Relaxed crystal structures

Mn(SeO3)2 (P21/c), relaxed in HSE06:
{"group": "P2_1/c", "cell": {"a": 5.06, "b": 6.893, "c": 8.815, "beta": 124.28}, "sites": [["Mn", "2a", 0, 0, 0], ["Se", "4e", 0.3069, 0.1712, 0.7949], ["O", "4e", 0.1948, 0.0921, 0.2413], ["O", "4e", 0.2925, 0.7093, 0.5893], ["O", "4e", 0.281, 0.1585, 0.9804]]}

Mn3Hf(SeO3)8 (P-1), relaxed in HSE06:
{"group": "P-1", "cell": {"a": 10.245, "b": 7.251, "c": 7.502, "alpha": 90.23, "beta": 90.41, "gamma": 90.4}, "sites": [["Hf", "1a", 0, 0, 0], ["Mn", "1d", 0.5, 0, 0], ["Mn", "2i", 0.2553, 0.4953, 0.49], ["Se", "2i", 0.2673, 0.1738, 0.7738], ["Se", "2i", 0.7298, 0.1666, 0.7625], ["Se", "2i", -0.0012, 0.3718, 0.3014], ["Se", "2i", 0.5075, 0.3326, 0.285], ["O", "2i", 0.9585, 0.1671, 0.2135], ["O", "2i", 0.1552, 0.1654, 0.9359], ["O", "2i", 0.8832, 0.1589, 0.8386], ["O", "2i", 0.4869, 0.1056, 0.2302], ["O", "2i", 0.6507, 0.1449, 0.9623], ["O", "2i", 0.4051, 0.1987, 0.8999], ["O", "2i", 0.2808, 0.5988, 0.263], ["O", "2i", 0.2446, 0.4005, 0.7224], ["O", "2i", 0.1035, 0.6391, 0.5178], ["O", "2i", 0.3988, 0.3389, 0.4573], ["O", "2i", 0.3554, 0.6934, 0.5897], ["O", "2i", 0.1437, 0.3081, 0.3982]]}

BiMn3(IO3)(SeO3)7 (P1), relaxed in HSE06:
{"group": "P1", "cell": {"a": 10.463, "b": 7.233, "c": 7.577, "alpha": 88.88, "beta": 89.35, "gamma": 91.9}, "sites": [["Bi", "1a", 0.0003, 0.0016, 0.0063], ["Mn", "1a", 0.4999, -0.0071, -0.0136], ["Mn", "1a", 0.2542, 0.5031, 0.5006], ["Mn", "1a", 0.7464, 0.5104, 0.508], ["Se", "1a", 0.2693, 0.1863, 0.7927], ["Se", "1a", 0.726, 0.8147, 0.2027], ["Se", "1a", 0.7449, 0.1908, 0.787], ["Se", "1a", 0.2614, 0.8094, 0.207], ["Se", "1a", 0, 0.3462, 0.3243], ["Se", "1a", -0.0002, 0.6655, 0.6798], ["I", "1a", 0.5059, 0.3368, 0.2801], ["Se", "1a", 0.4947, 0.6703, 0.7068], ["O", "1a", 0.9687, 0.1264, 0.2799], ["O", "1a", 0.0285, 0.8845, 0.7272], ["O", "1a", 0.1807, 0.1898, 0.9762], ["O", "1a", 0.8207, 0.8107, 0.0253], ["O", "1a", 0.881, 0.2347, 0.8896], ["O", "1a", 0.1217, 0.7631, 0.1152], ["O", "1a", 0.4733, 0.0984, 0.2222], ["O", "1a", 0.5265, 0.8967, 0.7626], ["O", "1a", 0.6478, 0.1502, 0.9724], ["O", "1a", 0.3509, 0.8443, 0.0142], ["O", "1a", 0.4183, 0.1998, 0.8854], ["O", "1a", 0.5798, 0.7932, 0.103], ["O", "1a", 0.2976, 0.5851, 0.2659], ["O", "1a", 0.7092, 0.4164, 0.7354], ["O", "1a", 0.2537, 0.4158, 0.7335], ["O", "1a", 0.742, 0.5873, 0.2685], ["O", "1a", 0.1134, 0.6533, 0.5105], ["O", "1a", 0.8898, 0.3625, 0.4962], ["O", "1a", 0.3942, 0.3365, 0.4649], ["O", "1a", 0.6008, 0.6596, 0.5331], ["O", "1a", 0.3632, 0.7034, 0.5833], ["O", "1a", 0.6426, 0.2953, 0.4158], ["O", "1a", 0.1407, 0.3121, 0.4356], ["O", "1a", 0.8584, 0.7016, 0.5672]]}

BiMn3(IO3)(SeO3)7 (P1), relaxed in r2SCAN:
{"group": "P1", "cell": {"a": 10.486, "b": 7.08, "c": 7.512, "alpha": 88.92, "beta": 88.85, "gamma": 91.63}, "sites": [["Bi", "1a", 0.0002, 0.0011, 0.0066], ["Mn", "1a", 0.4999, -0.0071, -0.0115], ["Mn", "1a", 0.2542, 0.5037, 0.5032], ["Mn", "1a", 0.7467, 0.5083, 0.5058], ["Se", "1a", 0.2698, 0.1902, 0.8035], ["Se", "1a", 0.7264, 0.8107, 0.1944], ["Se", "1a", 0.7488, 0.1954, 0.7981], ["Se", "1a", 0.2563, 0.8042, 0.1988], ["Se", "1a", 0.0035, 0.3346, 0.3303], ["Se", "1a", -0.0034, 0.6756, 0.6749], ["I", "1a", 0.5076, 0.3346, 0.2847], ["Se", "1a", 0.4934, 0.6728, 0.7018], ["O", "1a", 0.9719, 0.107, 0.2925], ["O", "1a", 0.0255, 0.9027, 0.7156], ["O", "1a", 0.1823, 0.1929, 0.993], ["O", "1a", 0.8186, 0.8083, 0.0096], ["O", "1a", 0.8812, 0.2507, 0.9073], ["O", "1a", 0.1206, 0.7465, 0.0994], ["O", "1a", 0.4702, 0.0894, 0.2294], ["O", "1a", 0.5298, 0.904, 0.7582], ["O", "1a", 0.6479, 0.1533, 0.9849], ["O", "1a", 0.3504, 0.8414, 0.0057], ["O", "1a", 0.42, 0.2101, 0.8932], ["O", "1a", 0.5785, 0.7825, 0.0991], ["O", "1a", 0.2978, 0.577, 0.2628], ["O", "1a", 0.7078, 0.4234, 0.7397], ["O", "1a", 0.25, 0.425, 0.7424], ["O", "1a", 0.7473, 0.5776, 0.261], ["O", "1a", 0.1115, 0.6565, 0.5027], ["O", "1a", 0.8918, 0.3576, 0.5048], ["O", "1a", 0.3971, 0.3366, 0.477], ["O", "1a", 0.5984, 0.6587, 0.5211], ["O", "1a", 0.3611, 0.7133, 0.5799], ["O", "1a", 0.645, 0.2851, 0.4199], ["O", "1a", 0.1437, 0.3015, 0.4443], ["O", "1a", 0.8554, 0.7102, 0.5599]]}

BiMn3(IO3)(SeO3)7 (P1), relaxed in HSE06:
{"group": "P1", "cell": {"a": 10.472, "b": 8.732, "c": 7.645, "alpha": 88.41, "beta": 88.92, "gamma": 54.68}, "sites": [["Bi", "1a", 0.0026, -0.0025, -0.0003], ["Mn", "1a", 0.4998, -0.0081, -0.0074], ["Mn", "1a", -0.0082, 0.5115, 0.5031], ["Mn", "1a", 0.507, 0.5016, 0.5052], ["Se", "1a", 0.1742, 0.1978, 0.7926], ["Se", "1a", 0.8155, 0.8111, 0.1992], ["Se", "1a", 0.6535, 0.1778, 0.7879], ["Se", "1a", 0.3501, 0.8108, 0.2146], ["Se", "1a", 0.841, 0.3319, 0.3379], ["Se", "1a", 0.1627, 0.6722, 0.6617], ["I", "1a", 0.3379, 0.3437, 0.2652], ["Se", "1a", 0.6655, 0.6621, 0.7212], ["O", "1a", 0.928, 0.1109, 0.282], ["O", "1a", 0.0843, 0.8919, 0.7173], ["O", "1a", 0.0704, 0.2034, 0.9631], ["O", "1a", 0.9186, 0.8056, 0.0278], ["O", "1a", 0.761, 0.231, 0.8912], ["O", "1a", 0.2489, 0.7436, 0.1192], ["O", "1a", 0.4277, 0.0977, 0.2238], ["O", "1a", 0.5695, 0.8945, 0.7691], ["O", "1a", 0.5711, 0.1472, 0.9726], ["O", "1a", 0.4212, 0.8482, 0.0239], ["O", "1a", 0.3121, 0.2062, 0.9002], ["O", "1a", 0.6838, 0.7883, 0.0955], ["O", "1a", 0.9855, 0.3053, 0.4674], ["O", "1a", 0.0128, 0.7088, 0.5353], ["O", "1a", 0.2191, 0.3512, 0.4442], ["O", "1a", 0.775, 0.6646, 0.5525], ["O", "1a", 0.0544, 0.4319, 0.7333], ["O", "1a", 0.9431, 0.5811, 0.2668], ["O", "1a", 0.7223, 0.3406, 0.5057], ["O", "1a", 0.2865, 0.6507, 0.4943], ["O", "1a", 0.5009, 0.3029, 0.3872], ["O", "1a", 0.5127, 0.6904, 0.6093], ["O", "1a", 0.5002, 0.3991, 0.722], ["O", "1a", 0.5106, 0.595, 0.2819]]}

LaMn3(IO3)(SeO3)7 (P1), relaxed in HSE06:
{"group": "P1", "cell": {"a": 10.578, "b": 8.782, "c": 7.77, "alpha": 88.46, "beta": 89.18, "gamma": 54.89}, "sites": [["La", "1a", 0.0034, 0.9969, 0.0024], ["Mn", "1a", 0.4995, 0.9921, 0.9928], ["Mn", "1a", 0.9894, 0.5134, 0.5069], ["Mn", "1a", 0.5063, 0.5013, 0.5052], ["Se", "1a", 0.1799, 0.1981, 0.7861], ["Se", "1a", 0.8075, 0.8118, 0.2107], ["Se", "1a", 0.6464, 0.1781, 0.781], ["Se", "1a", 0.3557, 0.8109, 0.2203], ["Se", "1a", 0.8352, 0.3404, 0.3476], ["Se", "1a", 0.1698, 0.6611, 0.6553], ["I", "1a", 0.3359, 0.3445, 0.2649], ["Se", "1a", 0.6654, 0.6608, 0.7251], ["O", "1a", 0.9249, 0.1258, 0.2807], ["O", "1a", 0.0937, 0.8725, 0.7249], ["O", "1a", 0.0753, 0.2003, 0.9474], ["O", "1a", 0.9161, 0.808, 0.0532], ["O", "1a", 0.7589, 0.2229, 0.8777], ["O", "1a", 0.2483, 0.7531, 0.1294], ["O", "1a", 0.4286, 0.1005, 0.22], ["O", "1a", 0.5668, 0.8912, 0.7737], ["O", "1a", 0.5702, 0.1457, 0.9665], ["O", "1a", 0.422, 0.8488, 0.0301], ["O", "1a", 0.315, 0.2036, 0.8993], ["O", "1a", 0.6811, 0.7911, 0.0962], ["O", "1a", 0.9766, 0.3124, 0.4814], ["O", "1a", 0.0189, 0.7037, 0.5291], ["O", "1a", 0.2152, 0.349, 0.4343], ["O", "1a", 0.7774, 0.6688, 0.5672], ["O", "1a", 0.0636, 0.4315, 0.7296], ["O", "1a", 0.9301, 0.5828, 0.2772], ["O", "1a", 0.7186, 0.3371, 0.5056], ["O", "1a", 0.2889, 0.6521, 0.4929], ["O", "1a", 0.4952, 0.3061, 0.3886], ["O", "1a", 0.5183, 0.6858, 0.6077], ["O", "1a", 0.4964, 0.4008, 0.7175], ["O", "1a", 0.5117, 0.5936, 0.2849]]}

LaMn3(SeO2F)(SeO3)7 (P1), relaxed in HSE06:
{"group": "P1", "cell": {"a": 10.339, "b": 9.428, "c": 7.312, "alpha": 90.79, "beta": 89.92, "gamma": 54.33}, "sites": [["La", "1a", 0.0125, 0.9769, 1.0003], ["Mn", "1a", 0.5011, 0.0014, -0.0001], ["Mn", "1a", 1.0027, 0.501, 0.5007], ["Mn", "1a", 0.493, 0.5045, 0.5031], ["Se", "1a", 0.2137, 0.1466, 0.7157], ["Se", "1a", 0.7826, 0.8559, 0.291], ["Se", "1a", 0.6327, 0.1504, 0.7192], ["Se", "1a", 0.371, 0.8552, 0.286], ["Se", "1a", 0.7847, 0.4483, 0.2983], ["Se", "1a", 0.2144, 0.5545, 0.7259], ["Se", "1a", 0.3356, 0.3436, 0.2556], ["Se", "1a", 0.6616, 0.6594, 0.744], ["F", "1a", 0.8299, 0.3028, 0.1078], ["O", "1a", 0.169, 0.6863, 0.9027], ["O", "1a", 0.1222, 0.064, 0.7932], ["O", "1a", 0.8694, 0.948, 0.2275], ["O", "1a", 0.8148, 0.076, 0.7776], ["O", "1a", 0.1849, 0.9395, 0.2362], ["O", "1a", 0.4354, 0.1231, 0.2281], ["O", "1a", 0.5688, 0.8785, 0.7709], ["O", "1a", 0.5518, 0.1548, 0.9264], ["O", "1a", 0.4493, 0.8486, 0.0752], ["O", "1a", 0.2946, 0.1655, 0.9116], ["O", "1a", 0.708, 0.8385, 0.0885], ["O", "1a", 0.9738, 0.3435, 0.3617], ["O", "1a", 0.026, 0.6516, 0.6347], ["O", "1a", 0.2208, 0.3627, 0.4374], ["O", "1a", 0.7764, 0.6296, 0.555], ["O", "1a", 0.0559, 0.3645, 0.7081], ["O", "1a", 0.9424, 0.6375, 0.2922], ["O", "1a", 0.718, 0.3673, 0.4396], ["O", "1a", 0.2807, 0.6336, 0.5653], ["O", "1a", 0.4819, 0.3367, 0.3699], ["O", "1a", 0.5122, 0.6698, 0.6354], ["O", "1a", 0.5443, 0.3731, 0.7148], ["O", "1a", 0.4526, 0.634, 0.2898]]}

BiMn3(IO3)(SeO3)7 (P1), relaxed in HSE06:
{"group": "P1", "cell": {"a": 10.18, "b": 7.728, "c": 8.721, "alpha": 88.02, "beta": 55.89, "gamma": 85.49}, "sites": [["Bi", "1a", 0.0064, 0.0009, -0.0077], ["Mn", "1a", 0.5026, -0.0084, -0.0091], ["Mn", "1a", -0.0057, 0.503, 0.5052], ["Mn", "1a", 0.507, 0.5044, 0.497], ["Se", "1a", 0.4195, 0.1549, 0.7144], ["Se", "1a", 0.5917, 0.8456, 0.2693], ["Se", "1a", 0.8302, 0.1611, 0.7129], ["Se", "1a", 0.1699, 0.8378, 0.2841], ["Se", "1a", 0.8782, 0.4392, 0.2553], ["Se", "1a", 0.1316, 0.5634, 0.7375], ["I", "1a", 0.3709, 0.336, 0.2608], ["Se", "1a", 0.6346, 0.6691, 0.7201], ["O", "1a", 0.9299, 0.2893, 0.0977], ["O", "1a", 0.0888, 0.7154, 0.8901], ["O", "1a", 0.2525, 0.0978, 0.7483], ["O", "1a", 0.7612, 0.9056, 0.2259], ["O", "1a", 0.9391, 0.0685, 0.782], ["O", "1a", 0.0609, 0.9251, 0.2131], ["O", "1a", 0.3798, 0.1037, 0.2307], ["O", "1a", 0.6204, 0.8877, 0.7572], ["O", "1a", 0.6389, 0.1758, 0.9125], ["O", "1a", 0.3603, 0.817, 0.0844], ["O", "1a", 0.3767, 0.1345, 0.9351], ["O", "1a", 0.6271, 0.8573, 0.0521], ["O", "1a", 0.9779, 0.3558, 0.3524], ["O", "1a", 0.0236, 0.6459, 0.6507], ["O", "1a", 0.1699, 0.3429, 0.4653], ["O", "1a", 0.8289, 0.6564, 0.5358], ["O", "1a", 0.8558, 0.3791, 0.7166], ["O", "1a", 0.1467, 0.6176, 0.288], ["O", "1a", 0.6922, 0.3805, 0.4392], ["O", "1a", 0.3166, 0.6165, 0.5458], ["O", "1a", 0.4801, 0.3176, 0.3673], ["O", "1a", 0.5375, 0.6843, 0.6116], ["O", "1a", 0.3955, 0.3802, 0.7178], ["O", "1a", 0.6151, 0.6209, 0.2706]]}

Mn3Po(SeO3)8 (P-1), relaxed in HSE06:
{"group": "P-1", "cell": {"a": 10.371, "b": 8.712, "c": 7.577, "alpha": 89.36, "beta": 89.32, "gamma": 54.75}, "sites": [["Po", "1a", 0, 0, 0], ["Mn", "1d", 0.5, 0, 0], ["Mn", "1g", 0, 0.5, 0.5], ["Mn", "1h", 0.5, 0.5, 0.5], ["Se", "2i", 0.1799, 0.1888, 0.7882], ["Se", "2i", 0.6503, 0.1775, 0.7785], ["Se", "2i", 0.8336, 0.34, 0.3309], ["Se", "2i", 0.3376, 0.3361, 0.2818], ["O", "2i", 0.9146, 0.1177, 0.2652], ["O", "2i", 0.0747, 0.1881, 0.961], ["O", "2i", 0.772, 0.2198, 0.8771], ["O", "2i", 0.4286, 0.1049, 0.2288], ["O", "2i", 0.5767, 0.1481, 0.9697], ["O", "2i", 0.311, 0.2067, 0.9009], ["O", "2i", 0.9897, 0.296, 0.4513], ["O", "2i", 0.2233, 0.3451, 0.4533], ["O", "2i", 0.0507, 0.4213, 0.7354], ["O", "2i", 0.7202, 0.3417, 0.4983], ["O", "2i", 0.4913, 0.3062, 0.3963], ["O", "2i", 0.5015, 0.4046, 0.7262]]}
